Relaxed point defects in OHoI (P4/nmm)

Each is one defect in a periodic cell, named by the atoms that it adds and removes. Nearby atoms may have rearranged, and its site needn't be the most stable one. Unless it was free, the lattice is the bulk crystal's, which may come from another functional.

I in place of one Ho atom (Ho15I17O16, charge +2), loosely relaxed in r2SCAN+rVV10:
48
Lattice="-7.7742 -7.7742 0 7.7742 -7.7742 0 0 -7.7742 9.1736" pbc="T T T"
O -0.808 -14.579 0.021
O 0.968 -12.797 0.017
O -0.948 -10.713 0.004
O 2.886 -10.712 0.002
O -2.941 -8.722 0.005
O 4.877 -8.72 0.006
O -6.806 -8.588 0.02
O -5.028 -6.806 0.017
O -2.941 -4.89 0.003
O 4.877 -4.892 0.005
O -0.947 -2.898 0.006
O 2.885 -2.901 0.004
O 0.968 -8.75 0.054
O -0.977 -6.807 0.056
O 2.912 -6.807 0.056
O 0.968 -4.863 0.058
I 0.965 -14.579 0.895
Ho -2.92 -10.693 1.106
Ho 4.854 -10.692 1.106
Ho 0.969 -10.658 1.153
Ho -2.886 -6.805 1.154
Ho 0.967 -6.807 1.155
Ho 4.816 -6.806 1.156
Ho 0.968 -2.955 1.156
I -0.982 -16.511 2.977
I -4.836 -12.636 3.002
I -0.979 -12.648 2.97
I 2.928 -12.622 2.96
I -4.847 -8.772 2.964
I -0.99 -8.759 2.993
I 2.929 -8.762 2.995
I -0.989 -4.849 2.997
I 0.969 -18.476 6.239
I -2.938 -14.568 6.237
I 0.968 -14.586 6.23
I 4.87 -14.568 6.24
I -2.942 -10.703 6.189
I 0.968 -10.674 6.239
I 4.841 -10.701 6.19
I 0.967 -6.81 6.204
Ho -1.044 -20.338 8.013
Ho -4.792 -16.594 8.016
Ho -4.792 -12.566 8.013
Ho -1.045 -8.822 8.014
Ho -0.955 -16.503 8.123
Ho 2.893 -16.502 8.122
Ho -0.952 -12.658 8.124
Ho 2.891 -12.659 8.124

I in place of one Ho atom (Ho15I17O16, charge -2), loosely relaxed in r2SCAN+rVV10:
48
Lattice="-7.7742 -7.7742 0 7.7742 -7.7742 0 0 -7.7742 9.1736" pbc="T T T"
Ho -2.936 -6.794 0.908
Ho -2.912 -10.726 0.999
Ho 0.912 -10.701 0.988
Ho 4.861 -10.64 1.002
Ho 0.92 -6.797 0.991
Ho 4.918 -6.797 1.023
Ho 0.91 -2.89 0.985
I -1.068 -16.584 2.906
I -1.073 -12.548 2.909
I -1.067 -8.697 2.916
I -1.064 -4.885 2.917
I 2.642 -14.601 3.042
I -4.933 -12.905 3.015
I 2.839 -8.503 3.006
I 2.847 -11.706 3.211
I -4.926 -9.71 3.225
I 0.866 -18.443 6.149
I -2.851 -14.571 6.085
I 4.81 -14.57 6.148
I 0.87 -10.705 6.146
I 0.946 -6.803 6.134
I 0.93 -14.575 6.215
I -2.977 -10.701 6.199
I 4.793 -10.673 6.198
Ho -1.017 -16.535 8.023
Ho -1.017 -12.606 8.023
Ho -0.918 -20.471 8.099
Ho -4.933 -16.489 8.074
Ho 2.905 -16.509 8.066
Ho -4.934 -12.651 8.075
Ho 2.905 -12.633 8.066
Ho -0.92 -8.672 8.096
O -4.7 -14.57 8.924
O 0.971 -20.25 9.044
O 6.668 -14.572 9.034
O 0.971 -8.892 9.039
O -1.013 -18.441 9.1
O -2.938 -16.555 9.143
O 0.931 -16.506 9.105
O 4.826 -16.508 9.126
O -0.988 -14.57 9.065
O 2.891 -14.571 9.14
O -2.937 -12.584 9.142
O 0.931 -12.636 9.106
O 4.826 -12.634 9.126
O -1.015 -10.699 9.098
O 2.904 -18.406 9.156
O 2.905 -10.736 9.158

I in place of one Ho atom (Ho15I17O16, charge -4), loosely relaxed in r2SCAN+rVV10:
48
Lattice="-7.7742 -7.7742 0 7.7742 -7.7742 0 0 -7.7742 9.1736" pbc="T T T"
O 2.933 -10.656 0.006
O 2.991 -6.777 0.048
O -2.88 -4.842 0.008
O 0.992 -4.785 0.049
O -2.874 -12.587 0.059
O -4.816 -10.648 0.065
O 4.888 -8.752 0.058
O -0.981 -2.891 0.058
Ho 0.974 -10.724 1.059
Ho 4.848 -10.697 1.109
Ho -2.871 -10.643 1.097
Ho -2.947 -6.799 1.061
Ho 1.009 -6.768 1.09
Ho 5.112 -6.787 1.069
Ho 0.977 -2.672 1.073
I 0.489 -15.024 2.048
I -0.866 -8.665 2.919
I 2.764 -8.67 2.943
I -0.908 -5.052 2.95
I -4.918 -12.672 2.966
I 3.027 -12.508 2.954
I -1.216 -12.244 3.117
I -4.482 -8.973 3.109
I 6.198 -9.425 3.461
I 0.937 -18.379 6.143
I -2.811 -14.594 6.139
I 4.765 -14.623 6.073
I 0.899 -10.795 6.08
I 1.042 -6.754 6.108
I 1.012 -14.551 6.243
I 4.736 -10.786 6.323
I -2.962 -10.71 6.279
Ho -0.92 -20.369 8.048
Ho -0.961 -8.737 8.009
Ho -4.827 -16.466 8.058
Ho -0.93 -16.481 8.105
Ho 2.971 -16.485 8.161
Ho -4.905 -12.68 8.155
Ho -0.938 -12.582 8.159
Ho 2.954 -12.591 8.213
O 6.556 -14.551 8.716
O 0.994 -8.989 8.731
O 0.954 -20.224 9.007
O -4.675 -14.592 9.013
O -0.958 -18.396 9.156
O -2.848 -16.506 9.157
O 1.003 -16.493 9.164
O -0.942 -14.548 9.161

I in place of one Ho atom (Ho15I17O16, charge +1, atomic moments summing to 0.8 μB), loosely relaxed in r2SCAN+rVV10:
48
Lattice="-7.7742 -7.7742 0 7.7742 -7.7742 0 0 -7.7742 9.1736" pbc="T T T"
O -0.965 -10.694 0.017
O 2.903 -10.692 0.015
O -2.921 -8.74 0.018
O 4.856 -8.741 0.015
O -4.869 -6.804 -0.001
O -2.92 -4.874 0.016
O 4.854 -4.874 0.018
O -0.964 -2.918 0.018
O 2.903 -2.92 0.018
O 0.968 -8.749 0.055
O -0.974 -6.806 0.057
O 2.911 -6.806 0.055
O 0.969 -4.866 0.057
I 0.973 -14.581 0.635
Ho -2.919 -10.695 1.13
Ho 4.855 -10.693 1.128
Ho 0.968 -6.808 1.15
Ho 0.969 -10.663 1.159
Ho -2.887 -6.807 1.162
Ho 4.824 -6.808 1.16
Ho 0.968 -2.953 1.162
I -1.015 -16.564 2.958
I -4.874 -12.662 3.009
I -1.025 -12.61 2.959
I 2.967 -12.588 2.956
I -4.808 -8.806 2.958
I -0.952 -8.737 3.004
I 2.899 -8.734 3.002
I -0.956 -4.89 3.007
I 0.955 -18.465 6.229
I -2.938 -14.572 6.233
I 0.965 -14.575 6.246
I 4.858 -14.57 6.23
I -2.934 -10.685 6.203
I 0.958 -10.671 6.238
I 4.843 -10.693 6.209
I 0.968 -6.8 6.23
Ho -1.058 -20.328 8.044
Ho -4.778 -16.609 8.041
Ho -4.776 -12.55 8.039
Ho -1.055 -8.832 8.044
Ho -0.956 -16.504 8.129
Ho 2.894 -16.505 8.127
Ho -0.954 -12.655 8.13
Ho 2.893 -12.655 8.128
O 0.972 -20.414 9.17
O 6.798 -14.58 9.17
O 0.972 -8.753 9.172

I in place of one Ho atom (Ho15I17O16, charge -3, atomic moments summing to 0.7 μB), loosely relaxed in r2SCAN+rVV10:
48
Lattice="-7.7742 -7.7742 0 7.7742 -7.7742 0 0 -7.7742 9.1736" pbc="T T T"
O -2.9 -12.578 0.012
O 2.943 -10.667 0.033
O -0.981 -2.962 0.012
O 4.901 -8.769 0.074
Ho -2.914 -10.631 1.03
Ho -2.967 -6.814 1.026
Ho 1.004 -6.79 1.035
Ho 4.984 -6.759 1.024
Ho 0.987 -2.874 1.022
Ho 0.966 -10.713 1.07
Ho 4.865 -10.731 1.095
I -0.011 -14.734 2.494
I -4.987 -12.638 2.946
I -0.725 -8.607 2.927
I 2.961 -12.503 2.95
I -4.609 -8.844 2.961
I 3.096 -8.646 2.975
I -1.048 -5.194 2.958
I -1.263 -11.942 3.185
I 6.818 -9.729 3.31
I -2.793 -14.572 6.097
I 4.786 -14.594 6.095
I 0.98 -10.724 6.142
I 1.028 -6.782 6.139
I 1.057 -18.424 6.214
I 1.037 -14.576 6.232
I 4.813 -10.732 6.247
I -2.951 -10.653 6.282
Ho -0.915 -20.393 8.065
Ho -4.923 -16.455 8.102
Ho -0.945 -16.502 8.075
Ho 2.982 -16.524 8.142
Ho -0.975 -12.628 8.087
Ho 2.958 -12.617 8.095
Ho -0.93 -8.727 8.079
Ho -4.933 -12.674 8.162
O 6.583 -14.552 8.818
O -4.724 -14.58 9.029
O 0.952 -8.903 9.014
O 0.937 -20.244 9.072
O -2.883 -16.507 9.111
O -0.949 -14.572 9.126
O 0.991 -12.627 9.134
O 2.938 -10.689 9.144
O -0.972 -18.397 9.154
O 1.014 -16.506 9.154
O 2.978 -14.558 9.164
O -2.897 -12.631 9.155

Ho in place of one O atom (Ho17I16O15, charge +1, atomic moments summing to 1.9 μB), relaxed in r2SCAN+rVV10:
48
Lattice="-7.7742 -7.7742 0 7.7742 -7.7742 0 0 -7.7742 9.1736" pbc="T T T"
O -2.929 -12.626 0.065
O -4.836 -10.72 0.07
O -0.956 -10.662 0.069
O 2.938 -10.658 0.069
O 4.845 -8.752 0.065
O -2.882 -8.714 0.083
O 0.993 -8.741 0.101
O -0.922 -6.802 0.11
O 2.927 -6.802 0.092
O -2.883 -4.89 0.082
O 0.993 -4.863 0.102
O -0.956 -2.943 0.069
Ho 0.997 -10.74 1.102
Ho 4.916 -6.801 1.098
Ho 0.996 -2.863 1.101
Ho -2.904 -10.683 1.181
Ho 4.87 -10.694 1.18
Ho -2.853 -6.801 1.196
Ho 1.01 -6.802 1.228
Ho 0.95 -14.576 1.273
I -0.923 -16.486 2.998
I -0.926 -12.669 2.997
I 2.891 -12.677 2.962
I -4.711 -12.491 2.973
I -1.081 -8.893 2.976
I 3.069 -8.88 2.972
I -4.881 -8.7 2.962
I -1.084 -4.711 2.979
I 0.974 -6.804 4.781
I 4.923 -14.574 6.245
I -2.888 -10.7 6.214
I 4.89 -10.681 6.218
I 0.995 -18.536 6.257
I -2.995 -14.574 6.285
I 0.973 -14.576 6.264
I 0.996 -10.622 6.259
Ho -6.769 -14.576 7.478
Ho -1.093 -20.272 8.122
Ho -4.69 -16.673 8.094
Ho -4.691 -12.479 8.092
Ho -1.093 -8.881 8.121
Ho -0.927 -16.486 8.179
Ho 2.904 -16.493 8.165
Ho -0.927 -12.667 8.18
Ho 2.904 -12.659 8.166
O 1.016 -20.507 9.087
O -6.759 -16.42 9.086
O 6.871 -14.577 9.067

Ho in place of one O atom (Ho17I16O15, charge +3), loosely relaxed in r2SCAN+rVV10:
48
Lattice="-7.7742 -7.7742 0 7.7742 -7.7742 0 0 -7.7742 9.1736" pbc="T T T"
O -0.898 -10.762 0.028
O 4.904 -8.699 0
O -0.958 -6.802 0.038
O 4.904 -4.904 0.001
O -0.896 -2.841 0.028
O -4.776 -10.803 0.11
O 3 -10.573 0.111
O -2.831 -8.797 0.076
O 0.992 -8.75 0.076
O 2.916 -6.801 0.089
O 0.992 -4.855 0.076
O -2.829 -4.807 0.078
Ho 1.027 -10.7 1.112
Ho -2.858 -6.803 1.124
Ho 4.906 -6.802 1.091
Ho 1.026 -2.904 1.113
Ho -2.83 -10.772 1.196
Ho 4.946 -10.606 1.196
Ho 0.982 -6.802 1.179
Ho 0.963 -14.576 1.533
I -1.009 -8.863 2.926
I -1.01 -4.751 2.921
I -0.944 -16.481 3.007
I -0.943 -12.678 3.008
I -4.829 -12.633 3.007
I 2.91 -12.647 2.971
I 2.942 -8.752 3.008
I -4.869 -8.737 2.973
I 0.184 -6.809 5.439
I -2.716 -10.718 6.14
I 5.054 -10.652 6.137
I 1.151 -18.478 6.219
I -3.61 -14.576 6.199
I 0.598 -14.574 6.187
I 4.448 -14.569 6.168
I 1.148 -10.669 6.217
Ho -6.43 -14.575 7.884
Ho -1.072 -20.316 8.019
Ho -1.071 -8.835 8.019
Ho -4.557 -16.879 8.087
Ho 2.903 -16.45 8.14
Ho 2.903 -12.7 8.141
Ho -4.555 -12.272 8.089
Ho -0.891 -16.532 8.164
Ho -0.89 -12.62 8.165
O -0.759 -22.349 9.011
O 1.145 -20.535 9.006
O -6.629 -16.39 9.004

Ho in place of one O atom (Ho17I16O15, charge -1), loosely relaxed in r2SCAN+rVV10:
48
Lattice="-7.7742 -7.7742 0 7.7742 -7.7742 0 0 -7.7742 9.1736" pbc="T T T"
O -2.946 -12.636 0.072
O -4.849 -10.719 0.065
O 2.924 -10.659 0.064
O -0.944 -10.646 0.078
O -2.871 -8.701 0.076
O 0.993 -8.73 0.129
O 4.828 -8.742 0.072
O -0.908 -6.802 0.134
O 2.914 -6.802 0.123
O -2.872 -4.904 0.075
O 0.993 -4.874 0.129
O -0.944 -2.959 0.078
Ho 0.998 -10.76 1.093
Ho -2.906 -10.676 1.134
Ho 4.868 -10.702 1.133
Ho 4.921 -6.802 1.098
Ho 0.997 -2.845 1.094
Ho 0.954 -14.577 1.221
Ho -2.867 -6.802 1.189
Ho 1.008 -6.801 1.262
I -0.905 -16.472 3.003
I -0.914 -12.684 3.006
I 2.884 -12.695 2.968
I -4.657 -12.438 2.974
I -1.129 -8.933 2.988
I 3.106 -8.932 2.975
I -4.892 -8.687 2.968
I -1.134 -4.67 2.984
I 1.005 -6.801 4.607
I -2.889 -10.696 6.245
I 4.887 -10.679 6.246
I 0.994 -18.507 6.277
I -2.94 -14.578 6.284
I 0.99 -14.576 6.287
I 4.907 -14.573 6.268
I 0.996 -10.643 6.28
Ho -6.797 -14.578 7.317
Ho -1.062 -20.301 8.123
Ho -4.723 -16.627 8.082
Ho -4.724 -12.525 8.079
Ho -1.063 -8.852 8.124
Ho -0.92 -16.483 8.193
Ho 2.899 -16.493 8.183
Ho -0.921 -12.67 8.193
Ho 2.899 -12.658 8.183
O 1.01 -20.499 9.123
O -6.765 -16.429 9.124
O 6.846 -14.577 9.116

Ho in place of one O atom (Ho17I16O15, charge -3), loosely relaxed in r2SCAN+rVV10:
48
Lattice="-7.7742 -7.7742 0 7.7742 -7.7742 0 0 -7.7742 9.1736" pbc="T T T"
O -0.916 -14.576 0.019
O 1.058 -12.701 0.028
O -2.844 -8.898 0.008
O -6.716 -8.677 0.029
O 0.953 -8.725 0.049
O -2.843 -4.707 0.009
O 2.888 -6.802 0.129
O 0.952 -4.878 0.051
O -4.817 -10.873 0.265
O 2.957 -10.505 0.264
Ho -3.202 -6.802 0.783
Ho -2.81 -10.761 1.14
Ho 0.99 -10.754 1.142
Ho 4.963 -10.617 1.14
Ho 0.874 -6.802 1.127
Ho 4.923 -6.801 1.11
Ho 0.989 -2.849 1.142
Ho 1.01 -14.576 1.362
I -0.982 -8.838 2.906
I -0.98 -4.76 2.91
I -0.982 -16.512 3.024
I 2.976 -12.65 2.964
I -0.979 -12.635 3.024
I -4.798 -8.73 2.964
I -4.871 -12.658 3.066
I 2.9 -8.725 3.067
I -0.041 -6.804 5.719
I -3.214 -14.576 6.15
I 0.527 -14.571 6.149
I 5.138 -10.755 6.126
I -2.636 -10.626 6.122
I 1.175 -18.322 6.188
I 4.247 -14.578 6.16
I 1.179 -10.836 6.194
Ho -5.769 -14.575 7.743
Ho -4.683 -17.035 7.986
Ho -4.682 -12.117 7.984
Ho -0.822 -20.446 8.086
Ho -0.945 -16.547 8.13
Ho -0.945 -12.605 8.131
Ho -0.822 -8.707 8.086
Ho 2.913 -16.471 8.201
Ho 2.913 -12.682 8.203
O -1.017 -14.576 9.115
O -2.851 -20.461 9.166
O -0.887 -18.521 9.169
O 4.923 -16.465 9.167
O -0.887 -10.631 9.169

Ho in place of one O atom (Ho17I16O15, charge +2, atomic moments summing to 1 μB), loosely relaxed in r2SCAN+rVV10:
48
Lattice="-7.7742 -7.7742 0 7.7742 -7.7742 0 0 -7.7742 9.1736" pbc="T T T"
O -0.902 -10.746 0.027
O -0.902 -2.858 0.028
O -4.782 -10.808 0.121
O 2.995 -10.568 0.124
O -2.835 -8.78 0.096
O 0.993 -8.746 0.071
O -0.955 -6.802 0.054
O 2.923 -6.802 0.086
O 0.993 -4.86 0.072
O -2.832 -4.822 0.097
Ho 1.028 -10.72 1.105
Ho -2.863 -6.803 1.145
Ho 4.932 -6.803 1.074
Ho 1.03 -2.883 1.101
Ho -2.836 -10.773 1.177
Ho 4.94 -10.606 1.183
Ho 0.991 -6.803 1.173
Ho 0.986 -14.577 1.443
I -1.015 -8.888 2.914
I -1.016 -4.72 2.908
I -0.942 -16.474 3.002
I -0.937 -12.687 2.998
I -4.824 -12.636 3.004
I 2.912 -12.647 2.98
I -4.87 -8.735 2.982
I 2.943 -8.749 3.008
I 0.158 -6.808 5.347
I 1.155 -18.494 6.222
I -3.58 -14.561 6.234
I 0.593 -14.573 6.186
I 4.44 -14.57 6.173
I -2.719 -10.71 6.167
I 1.145 -10.658 6.222
I 5.06 -10.659 6.16
Ho -6.453 -14.576 7.766
Ho -1.016 -20.328 8.037
Ho -1.026 -8.828 8.038
Ho -4.583 -16.831 8.101
Ho 2.913 -16.463 8.148
Ho 2.914 -12.688 8.15
Ho -4.581 -12.316 8.113
Ho -0.906 -16.527 8.178
Ho -0.904 -12.625 8.176
O -0.784 -22.353 9.014
O 1.129 -20.507 9.063
O -6.651 -16.418 9.052
O -2.861 -20.453 9.168
O 4.91 -16.477 9.17

Ho in place of one O atom (Ho17I16O15, charge +4, atomic moments summing to 0.6 μB), loosely relaxed in r2SCAN+rVV10:
48
Lattice="-7.7742 -7.7742 0 7.7742 -7.7742 0 0 -7.7742 9.1736" pbc="T T T"
O -0.884 -10.778 0.039
O 4.906 -8.688 0.013
O -0.952 -6.802 0.037
O 4.906 -4.916 0.011
O -2.853 -4.814 0.05
O -0.884 -2.827 0.042
O -4.765 -10.835 0.108
O 3.008 -10.545 0.105
O -2.85 -8.791 0.052
O 0.994 -8.746 0.078
O 2.91 -6.802 0.106
O 0.993 -4.857 0.079
Ho 1.043 -10.684 1.127
Ho -2.799 -6.802 1.137
Ho 4.878 -6.802 1.128
Ho 1.043 -2.92 1.128
Ho -2.823 -10.779 1.209
Ho 4.949 -10.6 1.208
Ho 0.981 -6.802 1.198
Ho 0.865 -14.579 1.567
I 2.89 -12.67 2.921
I -1.016 -8.857 2.931
I -4.881 -8.711 2.928
I -1.018 -4.748 2.927
I -0.954 -16.504 3.042
I -0.957 -12.651 3.045
I -4.834 -12.617 3.037
I 2.944 -8.759 3.036
I 0.07 -6.799 5.471
I -2.701 -10.691 6.113
I 5.075 -10.686 6.115
I 1.145 -18.455 6.207
I -3.682 -14.578 6.214
I 0.579 -14.571 6.188
I 4.391 -14.573 6.173
I 1.144 -10.689 6.207
Ho -6.369 -14.578 7.831
Ho -1.069 -20.337 8.031
Ho -4.538 -16.987 8.016
Ho -4.54 -12.165 8.011
Ho -1.068 -8.817 8.033
Ho 2.903 -16.422 8.131
Ho 2.901 -12.731 8.131
Ho -0.88 -16.544 8.16
Ho -0.882 -12.609 8.161
O -0.728 -22.351 9.048
O 1.232 -20.583 8.991
O -6.541 -16.346 8.993

Ho in place of one O atom (Ho17I16O15, charge -2, atomic moments summing to 0.8 μB), loosely relaxed in r2SCAN+rVV10:
48
Lattice="-7.7742 -7.7742 0 7.7742 -7.7742 0 0 -7.7742 9.1736" pbc="T T T"
O -2.942 -12.622 0.069
O -4.852 -10.701 0.07
O 2.922 -10.678 0.068
O -0.948 -10.609 0.089
O 4.831 -8.759 0.067
O -2.87 -8.677 0.09
O 1.007 -8.727 0.13
O 2.938 -6.802 0.108
O -2.871 -4.929 0.089
O 1.006 -4.878 0.131
O -0.949 -2.996 0.088
O -0.893 -6.802 0.156
Ho 1.063 -14.577 1.135
Ho -2.911 -10.653 1.128
Ho 0.997 -10.743 1.111
Ho 4.862 -10.728 1.127
Ho 4.963 -6.804 1.064
Ho 0.996 -2.862 1.11
Ho -2.866 -6.803 1.253
Ho 1.035 -6.803 1.25
I -0.9 -16.462 2.975
I -0.899 -12.692 2.974
I 2.882 -12.687 3.008
I -4.612 -12.422 2.964
I -1.143 -8.965 3.018
I 3.162 -8.955 2.964
I -4.892 -8.69 3.007
I -1.146 -4.641 3.017
I 1.034 -6.801 4.493
I 0.974 -18.443 6.282
I -2.905 -14.575 6.293
I 0.994 -14.571 6.297
I 4.893 -14.575 6.262
I -2.916 -10.717 6.271
I 0.977 -10.696 6.281
I 4.861 -10.654 6.278
Ho -6.944 -14.577 7.174
Ho -1.059 -20.263 8.137
Ho -4.767 -16.54 8.134
Ho -4.768 -12.614 8.132
Ho -1.06 -8.891 8.135
Ho -0.926 -16.466 8.205
Ho 2.908 -16.515 8.181
Ho -0.927 -12.686 8.204
Ho 2.909 -12.637 8.182
O 6.854 -14.578 9.037
O 0.977 -20.426 9.137
O 0.977 -8.728 9.135

Ho in place of one I atom (Ho17I15O16, charge +2), loosely relaxed in r2SCAN+rVV10:
48
Lattice="-7.7742 -7.7742 0 7.7742 -7.7742 0 0 -7.7742 9.1736" pbc="T T T"
O -2.898 -12.64 0.024
O -4.865 -10.676 0.044
O -0.965 -10.7 0.041
O 2.909 -10.7 0.044
O -2.927 -8.74 0.025
O 4.875 -8.736 0.022
O -2.928 -4.862 0.025
O -0.964 -2.901 0.04
O 0.97 -8.745 0.116
O -0.968 -6.802 0.108
O 2.919 -6.801 0.109
O 0.971 -4.858 0.117
Ho 0.971 -14.576 0.978
Ho -2.914 -10.691 1.087
Ho 0.971 -10.686 1.128
Ho 4.859 -10.684 1.086
Ho -2.917 -6.801 1.105
Ho 4.865 -6.801 1.11
Ho 0.971 -2.915 1.128
Ho 0.971 -6.801 1.193
I -0.885 -16.486 2.999
I -0.883 -12.671 2.988
I 2.84 -12.698 3.003
I -4.797 -12.57 3.032
I -1.028 -8.784 3.032
I 2.976 -8.806 3.029
I -4.942 -8.677 3.013
I -1.032 -4.815 3.029
Ho 0.965 -14.566 4.921
I 0.97 -18.069 6.138
I -2.255 -14.566 6.065
I 4.291 -14.579 6.095
I 0.965 -11.123 6.131
I -2.919 -10.701 6.242
I 4.85 -10.679 6.245
I 1.002 -6.814 6.171
Ho -0.988 -20.368 8.091
Ho -4.84 -16.559 8.098
Ho -4.842 -12.59 8.097
Ho -0.99 -8.782 8.091
Ho -0.929 -16.487 8.176
Ho 2.875 -16.486 8.175
Ho -0.93 -12.664 8.18
Ho 2.876 -12.665 8.178
O 0.972 -20.381 9.121
O -4.837 -14.575 9.103
O 6.784 -14.575 9.098
O 0.972 -8.771 9.12

Ho in place of one I atom (Ho17I15O16, charge +4), loosely relaxed in r2SCAN+rVV10:
48
Lattice="-7.7742 -7.7742 0 7.7742 -7.7742 0 0 -7.7742 9.1736" pbc="T T T"
O -2.888 -12.636 0.064
O -4.859 -10.66 0.063
O -0.97 -10.717 0.06
O 2.914 -10.72 0.06
O -2.945 -8.747 0.053
O 0.974 -8.733 0.105
O 4.886 -8.745 0.064
O -0.956 -6.803 0.104
O 2.903 -6.803 0.103
O -2.945 -4.859 0.053
O 0.974 -4.874 0.106
O -0.971 -2.888 0.063
Ho 0.971 -14.577 0.834
Ho -2.915 -10.69 1.137
Ho 0.971 -10.692 1.128
Ho 4.857 -10.691 1.137
Ho -2.918 -6.803 1.121
Ho 4.859 -6.803 1.131
Ho 0.97 -2.915 1.13
Ho 0.973 -6.804 1.243
I -0.887 -16.429 2.925
I -0.881 -12.714 2.927
I 2.832 -12.732 2.928
I -4.942 -8.649 2.927
I -4.796 -12.562 3.049
I -1.039 -8.801 3.046
I -1.041 -4.804 3.043
I 2.98 -8.815 3.052
Ho 0.98 -14.576 4.693
I 0.969 -17.546 6.048
I -1.969 -14.571 6.028
I 3.925 -14.579 6.037
I 0.97 -11.603 6.051
I 0.958 -6.799 6.128
I -2.922 -10.693 6.24
I 4.859 -10.685 6.24
Ho -1.014 -20.365 8.083
Ho -4.818 -16.566 8.08
Ho -4.818 -12.59 8.079
Ho -1.014 -8.791 8.083
Ho -0.983 -16.533 8.257
Ho 2.93 -16.537 8.255
Ho -0.982 -12.62 8.258
Ho 2.93 -12.617 8.256
O 0.971 -20.362 9.04
O -4.815 -14.578 9.035
O 6.756 -14.578 9.039
O 0.971 -8.793 9.041

Ho in place of one I atom (Ho17I15O16, charge -2), relaxed in r2SCAN+rVV10:
48
Lattice="-7.7742 -7.7742 0 7.7742 -7.7742 0 0 -7.7742 9.1736" pbc="T T T"
O -2.897 -12.633 0.009
O 0.951 -12.627 0.006
O -4.874 -10.659 0.009
O 2.901 -10.719 0.008
O -2.928 -8.727 0.009
O 0.954 -8.748 0.027
O 4.877 -8.748 0.008
O -0.996 -6.802 0.044
O 2.934 -6.803 0.036
O -2.928 -4.879 0.007
O 0.954 -4.858 0.027
O 0.95 -0.98 0.005
O -4.871 -6.802 0.05
Ho -2.915 -10.689 1.041
Ho 4.86 -10.691 1.039
Ho 0.932 -14.578 1.116
Ho 0.953 -10.685 1.055
Ho -2.918 -6.802 1.1
Ho 0.978 -6.803 1.052
Ho 4.865 -6.803 1.069
Ho 0.953 -2.921 1.056
I -0.972 -16.524 2.988
I -4.874 -12.634 2.973
I -0.967 -12.626 2.987
I 2.897 -12.614 3.008
I -4.873 -8.765 3.014
I -0.988 -8.744 2.988
I 2.905 -8.75 2.972
I -0.985 -4.856 2.985
Ho 1.691 -14.569 5.262
I 0.882 -18.4 6.173
I -2.936 -14.578 6.217
I 4.815 -14.579 6.208
I 0.886 -10.756 6.172
I -2.991 -10.705 6.212
I 4.781 -10.666 6.214
I 0.977 -6.804 6.208
Ho -0.987 -20.394 8.08
Ho -4.867 -16.51 8.117
Ho -0.936 -16.454 8.058
Ho 2.881 -16.481 8.073
Ho -0.936 -12.7 8.058
Ho 2.882 -12.673 8.074
Ho -4.868 -12.644 8.115
Ho -0.987 -8.76 8.08
O 6.788 -14.577 9.145
O -0.978 -18.45 9.151
O -0.978 -10.703 9.15

Ho in place of one I atom (Ho17I15O16, charge -4), relaxed in r2SCAN+rVV10:
48
Lattice="-7.7742 -7.7742 0 7.7742 -7.7742 0 0 -7.7742 9.1736" pbc="T T T"
O -0.96 -14.577 0.023
O 0.977 -12.632 0.005
O -0.951 -10.723 0.004
O 0.993 -8.753 0.037
O -6.797 -8.749 0.005
O -2.942 -8.745 0.01
O 2.946 -6.803 0.05
O -2.942 -4.861 0.009
O 0.993 -4.853 0.038
O -0.952 -2.881 0.004
O -0.993 -6.802 0.065
Ho -2.921 -10.694 1.033
Ho 4.853 -10.686 1.033
Ho 0.977 -6.803 1.047
Ho 0.986 -14.577 1.112
Ho 0.99 -10.685 1.053
Ho -2.931 -6.803 1.079
Ho 4.867 -6.802 1.089
Ho 0.99 -2.921 1.054
I -0.949 -16.514 2.987
I -4.825 -12.636 2.977
I -0.949 -12.634 2.987
I 2.916 -12.631 2.971
I -0.949 -8.752 2.968
I -4.854 -8.746 2.974
I 2.954 -8.743 2.976
I -0.947 -4.851 2.969
Ho 0.255 -14.571 5.348
I 1.051 -18.383 6.186
I -2.926 -14.577 6.195
I 4.937 -14.575 6.222
I 1.046 -10.778 6.188
I -2.852 -10.668 6.212
I 4.923 -10.705 6.213
I 0.985 -6.806 6.212
Ho 2.882 -16.444 8.05
Ho 2.882 -12.71 8.049
Ho -0.962 -20.41 8.111
Ho -4.847 -16.525 8.09
Ho -0.94 -16.459 8.09
Ho -0.941 -12.694 8.09
Ho -4.847 -12.629 8.09
Ho -0.963 -8.742 8.111
O 2.921 -18.447 9.135
O 2.921 -10.706 9.136
O 4.869 -16.502 9.172
O -4.847 -14.577 9.171
O 4.869 -12.653 9.172

Ho in place of one I atom (Ho17I15O16, charge +3, atomic moments summing to 0.6 μB), relaxed in r2SCAN+rVV10:
48
Lattice="-7.7742 -7.7742 0 7.7742 -7.7742 0 0 -7.7742 9.1736" pbc="T T T"
O -2.895 -12.639 0.043
O -4.863 -10.67 0.043
O -0.969 -10.709 0.042
O 2.911 -10.71 0.043
O -2.937 -8.745 0.035
O 4.878 -8.742 0.043
O -2.937 -4.861 0.037
O -0.969 -2.896 0.043
O 0.972 -8.738 0.101
O -0.962 -6.803 0.099
O 2.909 -6.803 0.1
O 0.972 -4.868 0.102
Ho 0.971 -14.577 0.913
Ho -2.916 -10.691 1.111
Ho 0.97 -10.691 1.121
Ho 4.857 -10.688 1.112
Ho -2.919 -6.803 1.113
Ho 4.861 -6.803 1.122
Ho 0.971 -2.913 1.122
Ho 0.972 -6.803 1.212
I -0.904 -16.446 2.957
I -0.902 -12.701 2.955
I 2.849 -12.712 2.959
I -4.804 -12.575 3.044
I -1.033 -8.79 3.04
I 2.97 -8.807 3.044
I -4.923 -8.664 2.957
I -1.031 -4.812 3.041
Ho 0.977 -14.576 4.861
I 0.97 -17.733 6.048
I -2.141 -14.576 6.015
I 4.104 -14.577 6.026
I 0.97 -11.421 6.051
I 0.97 -6.795 6.127
I -2.921 -10.696 6.234
I 4.855 -10.687 6.233
Ho -1.006 -20.371 8.089
Ho -4.825 -16.559 8.087
Ho -4.826 -12.595 8.088
Ho -1.007 -8.783 8.088
Ho -0.961 -16.513 8.214
Ho 2.907 -16.514 8.212
Ho -0.962 -12.642 8.216
Ho 2.908 -12.641 8.213
O 0.971 -20.373 9.071
O -4.826 -14.577 9.065
O 6.769 -14.577 9.067
O 0.971 -8.781 9.068
